Relaxed surfaces of FeVO4 (P2/c)

Miller indices refer to the conventional cell with roughly a = 4.5 Å, b = 5.5 Å, c = 4.8 Å, beta = 90.5°. A slab's termination, or an adsorbate's site, needn't be the most stable one. Unless it was free, the lattice is the bulk crystal's, which may come from another functional.

A (100) slab (16 Fe, 64 O and 16 V atoms), relaxed in r2SCAN+U:
96
Lattice="4.796 0 0 0 11.0247 0 0 0 32.5736" pbc="T T F"
O 2.831 0.812 8.308
O 0.433 4.701 8.308
O 3.049 6.32 8.307
O 0.651 10.217 8.307
O 0.203 2.113 8.42
O 2.601 3.399 8.42
O 0.449 7.644 8.518
O 2.847 8.893 8.518
Fe 1.393 6.043 9.137
Fe 3.791 10.494 9.137
V 3.259 2.133 9.276
V 0.861 3.379 9.276
V 3.738 7.36 9.416
V 1.34 9.177 9.416
O 1.94 2.164 10.495
O 4.338 3.349 10.495
O 2.072 7.539 10.47
O 4.47 8.998 10.47
O 4.313 0.591 10.629
O 1.915 4.921 10.629
O 4.433 6.239 10.63
O 2.035 10.298 10.63
Fe 1.071 0.945 11.711
Fe 3.469 4.567 11.711
Fe 1.179 6.484 11.907
Fe 3.577 10.053 11.907
O 2.789 0.688 12.853
O 0.391 4.824 12.853
O 2.851 6.196 12.892
O 0.453 10.341 12.892
O 0.234 2.131 13.013
O 2.632 3.381 13.013
O 0.25 7.677 13.073
O 2.648 8.86 13.073
V 3.527 1.765 14
V 1.129 3.748 14
V 3.542 7.283 14.075
V 1.144 9.254 14.075
O 2.002 2.144 15
O 4.4 3.368 15
O 2.02 7.652 15.05
O 4.418 8.885 15.05
O 4.245 0.682 15.175
O 1.847 4.83 15.175
O 4.265 6.204 15.219
O 1.867 10.333 15.219
Fe 1.101 0.999 16.243
Fe 3.499 4.513 16.243
Fe 1.124 6.511 16.33
Fe 3.522 10.026 16.33
O 2.756 0.692 17.355
O 0.358 4.821 17.355
O 2.776 6.195 17.398
O 0.378 10.342 17.398
O 0.205 2.139 17.523
O 2.603 3.373 17.523
O 0.223 7.657 17.574
O 2.621 8.88 17.574
V 3.479 1.77 18.499
V 1.081 3.742 18.499
V 3.495 7.277 18.573
V 1.097 9.26 18.573
O 1.975 2.165 19.501
O 4.373 3.348 19.501
O 1.991 7.644 19.561
O 4.389 8.893 19.561
O 4.17 0.683 19.682
O 1.772 4.829 19.682
O 4.232 6.201 19.721
O 1.834 10.336 19.721
Fe 1.046 0.971 20.667
Fe 3.444 4.541 20.667
Fe 1.154 6.458 20.862
Fe 3.552 10.079 20.862
O 2.588 0.727 21.944
O 0.19 4.785 21.944
O 2.708 6.103 21.944
O 0.31 10.434 21.944
O 0.153 2.026 22.104
O 2.551 3.486 22.104
O 0.285 7.676 22.078
O 2.683 8.861 22.078
V 3.283 1.848 23.157
V 0.885 3.665 23.157
V 3.762 7.646 23.298
V 1.364 8.891 23.298
Fe 0.832 0.531 23.437
Fe 3.23 4.981 23.437
O 1.776 2.132 24.055
O 4.174 3.38 24.055
O 2.022 7.625 24.154
O 4.42 8.912 24.154
O 3.972 0.807 24.266
O 1.574 4.705 24.266
O 4.19 6.324 24.266
O 1.792 10.213 24.266

A (010) slab (12 Fe, 48 O and 12 V atoms), relaxed in r2SCAN+U with the first 32 atoms held:
72
Lattice="4.796 0 0 0.0865 9.0068 0 0 0 29.7303" pbc="T T F"
O 1.943 1.09 11.426
O 0.498 3.414 11.426
O 1.986 5.593 11.426
O 0.541 7.917 11.426
O 4.341 1.09 12.792
O 2.896 3.414 12.792
O 4.384 5.593 12.792
O 2.939 7.917 12.792
Fe 1.199 0 13.111
Fe 1.242 4.503 13.111
V 3.619 2.252 13.868
V 3.662 6.755 13.868
O 2.105 1.261 14.253
O 0.336 3.242 14.253
O 2.148 5.764 14.253
O 0.379 7.746 14.253
O 4.503 1.261 15.477
O 2.734 3.242 15.477
O 4.546 5.764 15.477
O 2.777 7.746 15.477
V 1.221 2.252 15.862
V 1.264 6.755 15.862
Fe 3.597 0 16.619
Fe 3.64 4.503 16.619
O 1.943 1.09 16.938
O 0.498 3.414 16.938
O 1.986 5.593 16.938
O 0.541 7.917 16.938
O 4.341 1.09 18.305
O 2.896 3.414 18.305
O 4.384 5.593 18.305
O 2.939 7.917 18.305
O 4.503 1.173 7.238
O 2.734 3.33 7.238
O 4.547 5.676 7.238
O 2.777 7.834 7.238
Fe 1.199 0 7.79
Fe 1.242 4.503 7.79
V 3.619 2.252 8.236
V 3.662 6.755 8.236
O 2.152 1.246 8.749
O 0.289 3.257 8.749
O 2.195 5.749 8.749
O 0.333 7.761 8.749
O 4.527 1.251 9.945
O 2.711 3.253 9.945
O 4.57 5.754 9.945
O 2.754 7.756 9.945
V 1.221 2.252 10.363
V 1.264 6.755 10.363
Fe 3.597 0 11.083
Fe 3.64 4.503 11.083
Fe 1.199 0 18.647
Fe 1.242 4.503 18.647
V 3.619 2.252 19.367
V 3.662 6.755 19.367
O 2.129 1.251 19.786
O 0.313 3.253 19.786
O 2.172 5.754 19.786
O 0.356 7.756 19.786
O 4.55 1.246 20.981
O 2.687 3.257 20.981
O 4.593 5.749 20.981
O 2.731 7.761 20.981
V 1.221 2.252 21.494
V 1.264 6.755 21.494
Fe 3.597 0 21.94
Fe 3.64 4.503 21.94
O 2.105 1.173 22.492
O 0.336 3.33 22.492
O 2.149 5.676 22.492
O 0.379 7.834 22.492
